Relaxed point defects in BaSiO3 (R-3m)

Each is one defect in a periodic cell, named by the atoms that it adds and removes. Nearby atoms may have rearranged, and its site needn't be the most stable one. Unless it was free, the lattice is the bulk crystal's, which may come from another functional.

One interstitial Ni atom (Ba18NiO54Si18, charge -2), loosely relaxed in r2SCAN:
91
Lattice="-2.7759 -8.0134 6.6555 -8.3278 1.6027 6.6555 -8.3278 -1.6027 -6.6555" pbc="T T T"
O -9.964 -2.545 -4.445
Si -11.094 -3.233 -3.272
Ba -8.333 -1.615 -2.419
O -6.73 -3.885 -2.179
O -11.066 -1.831 -2.171
O -5.572 -1.84 -2.196
O -9.938 -3.9 -2.104
Si -11.083 -3.176 -0.886
Si -5.607 -3.194 -0.925
O -14.583 -1.99 -0.376
O -7.027 -2.424 -0.087
O -8.375 -0.089 -0.091
Ba -5.601 -0.027 -0.067
O -12.478 -7.204 0.028
O -9.732 -7.213 0.041
O -11.115 -4.843 0.028
Ba -8.349 -4.816 0.039
O -5.611 -4.829 0.006
O -9.68 -2.433 -0.019
Ba -13.951 -4.82 0.077
O -12.245 -2.357 0.118
O -4.442 -2.422 0.091
Ba -0.063 -0.06 0.079
Si -11.115 -6.418 0.941
Si -8.324 -1.619 0.89
Si -13.677 -1.479 0.93
Si -2.927 -1.577 0.998
O -8.294 -2.975 2.103
O -13.839 -2.919 2.119
O -14.999 -0.911 2.107
O -9.49 -0.906 2.09
O -7.149 -0.93 2.068
O -11.117 -7.778 2.179
O -15.496 -5.753 2.228
O -12.296 -5.737 2.193
O -9.941 -5.738 2.185
O -6.746 -5.726 2.195
O -12.635 -0.888 2.207
O -3.994 -0.906 2.165
O -2.868 -2.963 2.271
Ba -13.84 -7.996 2.388
Ba -8.327 -7.985 2.439
Ba -11.089 -3.228 2.395
Ba -5.571 -3.232 2.397
Ba -16.645 -3.206 2.581
Si -11.107 -6.414 3.338
Si -13.868 -1.596 3.319
Si -8.365 -1.626 3.284
Si -16.665 -6.387 3.406
Si -5.576 -6.417 3.357
Ba -5.38 0.097 4.021
O -9.557 -2.315 4.233
Ba -13.87 -4.794 4.287
Ba -8.352 -4.76 4.283
Ba -2.808 -4.823 4.307
Ba -11.069 -0.038 4.272
O -6.991 -2.194 4.376
O -8.173 -0.153 4.372
O -15.44 -7.06 4.507
O -12.293 -7.099 4.494
O -9.938 -7.113 4.474
O -6.758 -7.101 4.496
O -4.403 -7.101 4.527
O -11.111 -5.08 4.517
O -5.579 -5.065 4.536
O -12.72 -2.274 4.503
O -16.663 -5.051 4.573
O -3.964 -2.23 4.568
Si -7.581 -1.173 5.625
Si -11.111 -6.466 5.734
Si -16.63 -6.402 5.791
Si -5.608 -6.441 5.761
O -8.495 -3.756 6.602
Ba -11.156 -3.238 6.587
O -10.273 -0.677 6.589
Ba -13.821 -7.981 6.653
O -5.623 -7.926 6.715
O -6.899 -5.708 6.727
O -12.565 -5.618 6.66
O -15.255 -5.548 6.672
O -16.486 -7.803 6.799
O -9.89 -5.845 6.758
Ni -8.835 -1.896 6.952
Si -13.908 -4.803 7.606
Si -8.338 -4.939 7.681
O -13.9 -6.162 8.84
O -8.324 -6.21 8.832
O -12.723 -4.13 8.844
O -9.536 -4.202 8.946
Ba -11.135 -6.41 9.054
O -9.461 -5.523 11.234

One interstitial Ni atom (Ba18NiO54Si18, charge -1, atomic moments summing to 0.8 μB), loosely relaxed in r2SCAN:
91
Lattice="-2.7759 -8.0134 6.6555 -8.3278 1.6027 6.6555 -8.3278 -1.6027 -6.6555" pbc="T T T"
O -9.901 -2.586 -4.563
Ba -8.315 -1.608 -2.404
O -11.05 -1.89 -2.258
O -9.878 -3.941 -2.201
O -6.746 -3.867 -2.076
O -5.548 -1.854 -2.13
Si -11.009 -3.334 -1.01
Si -5.54 -3.18 -0.889
Ni -13.897 -2.412 -0.195
O -11.046 -4.949 -0.057
O -9.53 -2.417 -0.101
Ba -11.081 -0.081 -0.097
O -9.73 -7.112 -0.034
Ba -8.282 -4.765 0.04
O -12.051 -2.642 0.032
O -6.879 -2.395 0.045
O -4.209 -2.404 0.036
O -8.336 -0.011 -0.019
Ba -5.554 -0.022 -0.007
O -2.773 -0.03 -0.025
O -5.52 -4.772 0.059
Si -11.036 -6.421 0.916
Si -2.794 -1.668 0.887
Si -8.315 -1.641 0.891
Si -13.882 -0.848 1.087
O -11.065 -7.763 2.147
O -12.275 -5.758 2.141
O -8.329 -2.99 2.146
O -2.775 -3.002 2.142
O -9.526 -0.97 2.108
O -7.172 -0.937 2.129
O -3.931 -0.945 2.115
O -15.502 -5.779 2.175
O -9.926 -5.702 2.201
O -6.712 -5.698 2.208
O -15.076 -0.783 2.269
O -12.686 -0.805 2.266
Ba -13.849 -8.05 2.38
Ba -16.616 -3.243 2.395
Ba -11.161 -3.224 2.373
Ba -5.548 -3.225 2.426
O -13.893 -3.057 2.426
Ba -8.325 -7.831 2.596
Si -11.122 -6.407 3.326
Si -5.531 -6.41 3.338
Si -8.35 -1.634 3.276
Si -2.752 -1.634 3.27
Si -16.656 -6.44 3.358
Si -13.883 -1.692 3.395
Ba -5.545 -0.007 4.055
Ba -13.864 -4.817 4.294
Ba -8.333 -4.811 4.289
Ba -2.775 -4.837 4.252
Ba -11.121 -0.007 4.251
O -7.216 -2.342 4.444
O -3.906 -2.338 4.428
O -8.388 -0.293 4.421
O -15.482 -7.085 4.539
O -12.292 -7.113 4.471
O -9.949 -7.096 4.513
O -6.707 -7.102 4.51
O -4.363 -7.121 4.476
O -11.118 -5.074 4.509
O -5.531 -5.079 4.523
O -16.655 -5.03 4.484
O -9.567 -2.344 4.451
O -12.681 -2.266 4.567
Si -8.466 -1.708 5.648
Si -5.538 -6.464 5.736
Si -11.113 -6.435 5.734
Si -16.645 -6.241 5.752
O -9.906 -0.853 6.549
O -15.186 -5.431 6.601
O -8.446 -3.432 6.603
Ba -8.336 1.502 6.574
O -9.767 -5.697 6.702
O -6.946 -5.695 6.681
O -4.171 -5.708 6.666
O -12.487 -5.649 6.67
Ba -11.151 -3.251 6.681
O -7.402 -1.109 6.717
Ba -5.574 -3.395 6.76
O -16.583 -7.406 6.967
Si -8.394 -4.86 7.602
Si -13.889 -4.794 7.594
O -13.906 -6.152 8.806
O -8.345 -6.2 8.829
O -12.691 -4.143 8.83
O -9.528 -4.179 8.865
Ba -11.146 -6.443 9.041
O -9.482 -5.496 11.214

One interstitial Ni atom (Ba18NiO54Si18, charge +1, atomic moments summing to 1 μB), loosely relaxed in r2SCAN:
91
Lattice="-2.7759 -8.0134 6.6555 -8.3278 1.6027 6.6555 -8.3278 -1.6027 -6.6555" pbc="T T T"
O -9.916 -2.511 -4.51
Si -11.09 -3.161 -3.332
Ba -8.314 -1.597 -2.411
O -9.919 -3.871 -2.177
O -6.718 -3.874 -2.18
O -11.09 -1.824 -2.176
O -5.542 -1.835 -2.18
Si -11.087 -3.178 -0.95
Si -5.554 -3.181 -0.959
O -12.503 -7.225 0.046
O -9.678 -7.219 0.049
Ba -13.87 -4.801 0.006
O -11.085 -4.784 0.04
Ba -8.299 -4.798 0.002
O -12.473 -2.392 -0.019
O -9.701 -2.393 -0.02
O -6.923 -2.395 -0.018
O -4.144 -2.398 -0.029
Ba -16.635 0.002 0.009
Si -13.855 -1.586 0.919
Si -8.312 -1.594 0.923
Si -2.766 -1.565 0.895
Si -11.086 -6.411 1.013
O -6.683 -5.719 2.148
O -8.304 -2.953 2.137
O -13.866 -2.947 2.135
O -2.767 -2.902 2.133
O -15.043 -0.909 2.142
O -12.688 -0.909 2.139
O -9.48 -0.916 2.14
O -7.125 -0.919 2.148
O -3.938 -0.908 2.147
O -11.087 -7.775 2.188
O -15.486 -5.72 2.152
O -12.264 -5.735 2.181
O -9.907 -5.734 2.181
Ba -11.086 -3.2 2.342
Ba -13.869 -8.003 2.399
Ba -8.31 -8.006 2.396
Ba -16.612 -3.178 2.391
Ba -5.559 -3.183 2.389
Si -16.636 -6.417 3.332
Si -5.535 -6.411 3.329
Si -13.872 -1.584 3.3
Si -8.3 -1.59 3.304
Si -11.085 -6.425 3.353
Ba -13.882 -4.813 4.229
Ba -8.295 -4.814 4.226
Ba -11.085 0.023 4.217
Ba -5.535 0.014 4.241
O -12.704 -2.262 4.429
O -9.472 -2.268 4.43
O -15.458 -7.086 4.483
O -12.263 -7.095 4.508
O -9.908 -7.094 4.508
O -6.716 -7.084 4.481
O -4.363 -7.085 4.495
O -16.645 -5.051 4.491
O -11.086 -5.069 4.458
O -5.532 -5.049 4.491
O -7.129 -2.276 4.479
O -3.933 -2.267 4.479
O -8.305 -0.234 4.477
Ba -2.76 -4.812 4.601
Si -16.622 -6.418 5.717
Si -11.083 -6.431 5.731
Si -5.552 -6.412 5.716
Si -8.294 -1.581 5.698
Ba -11.086 -3.199 6.159
O -16.631 -8.007 6.641
Ba -13.859 -8.005 6.647
Ba -8.32 -8.008 6.65
O -5.548 -8.01 6.639
O -15.242 -5.605 6.645
O -12.468 -5.594 6.644
O -9.703 -5.595 6.643
O -6.935 -5.605 6.642
O -13.845 -3.202 6.632
O -8.328 -3.199 6.633
O -9.709 -0.794 6.626
O -6.924 -0.793 6.636
O -11.083 -8.007 6.655
Si -13.855 -4.808 7.563
Si -8.313 -4.811 7.566
Ni -11.075 -3.126 8.714
O -13.855 -6.155 8.81
O -8.314 -6.158 8.811
O -9.491 -4.153 8.806
O -12.675 -4.146 8.809
Ba -11.082 -6.428 9.059
O -9.487 -5.483 11.148

One interstitial Ni atom (Ba18NiO54Si18, charge +3, atomic moments summing to 1 μB), loosely relaxed in r2SCAN:
91
Lattice="-2.7759 -8.0134 6.6555 -8.3278 1.6027 6.6555 -8.3278 -1.6027 -6.6555" pbc="T T T"
Ba -8.326 -1.601 -6.646
O -9.93 -2.549 -4.462
Si -11.111 -3.229 -3.29
Ba -8.307 -1.621 -2.426
O -6.733 -3.885 -2.171
O -11.109 -1.876 -2.193
O -9.935 -3.898 -2.136
O -5.549 -1.846 -2.145
Si -11.11 -3.234 -0.911
Si -5.561 -3.211 -0.916
O -9.713 -7.21 -0.012
O -11.101 -4.803 0.012
Ba -8.336 -4.812 -0.016
O -5.562 -4.812 0.002
O -15.256 -2.406 0.002
O -12.481 -2.379 0
O -9.722 -2.378 -0.003
O -6.947 -2.41 0.005
O -13.859 -0.012 -0.024
O -8.352 -0.009 -0.015
O -4.194 -2.428 0.06
Si -11.106 -6.409 0.919
Si -13.89 -1.609 0.875
Si -8.316 -1.618 0.879
Si -2.778 -1.612 1.024
Ni -11.087 0.002 2.032
O -11.095 -7.764 2.139
O -6.716 -5.799 2.149
O -15.477 -5.711 2.138
O -12.268 -5.73 2.144
O -9.923 -5.733 2.158
O -2.777 -2.976 2.201
O -13.811 -2.896 2.158
O -8.377 -2.918 2.158
O -14.973 -0.895 2.153
O -12.639 -0.88 2.184
O -9.541 -0.893 2.176
O -7.222 -0.902 2.155
O -3.957 -0.945 2.19
Ba -13.889 -8.014 2.328
Ba -8.377 -7.985 2.401
Ba -11.105 -3.267 2.416
Ba -16.649 -3.203 2.398
Ba -5.559 -3.217 2.405
Si -11.097 -6.411 3.307
Si -5.562 -6.403 3.349
Si -13.881 -1.598 3.361
Si -8.323 -1.614 3.355
Ba -13.888 -4.783 4.218
Ba -5.565 -0.004 4.229
Ba -8.319 -4.806 4.264
Ba -2.78 -4.811 4.257
O -15.502 -7.076 4.427
O -12.262 -7.081 4.427
O -9.929 -7.088 4.484
O -6.727 -7.1 4.496
O -4.389 -7.096 4.495
O -11.103 -5.057 4.481
O -16.668 -5.046 4.48
O -5.554 -5.048 4.472
O -12.704 -2.277 4.508
O -9.513 -2.275 4.498
O -7.149 -2.281 4.483
O -3.957 -2.294 4.518
O -8.339 -0.253 4.503
Ba -11.106 0.002 4.656
Si -16.686 -6.394 5.695
Si -11.079 -6.395 5.71
Si -5.556 -6.387 5.728
Si -8.322 -1.621 5.74
Ba -13.891 -8.008 6.116
O -15.251 -5.622 6.631
O -12.514 -5.626 6.635
O -9.726 -5.61 6.642
O -6.933 -5.6 6.635
O -4.167 -5.602 6.639
O -8.323 -3.203 6.638
Ba -5.55 -3.204 6.641
Ba -8.33 -8.004 6.667
O -5.553 -7.995 6.709
Ba -11.101 -3.214 6.674
O -9.694 -0.825 6.711
Si -13.892 -4.792 7.525
Si -8.31 -4.792 7.574
O -13.877 -6.222 8.825
O -8.332 -6.148 8.786
O -12.723 -4.21 8.804
O -9.5 -4.116 8.799
Ba -11.045 -6.368 9.062
Si -8.328 -4.79 9.955
O -9.512 -5.476 11.13
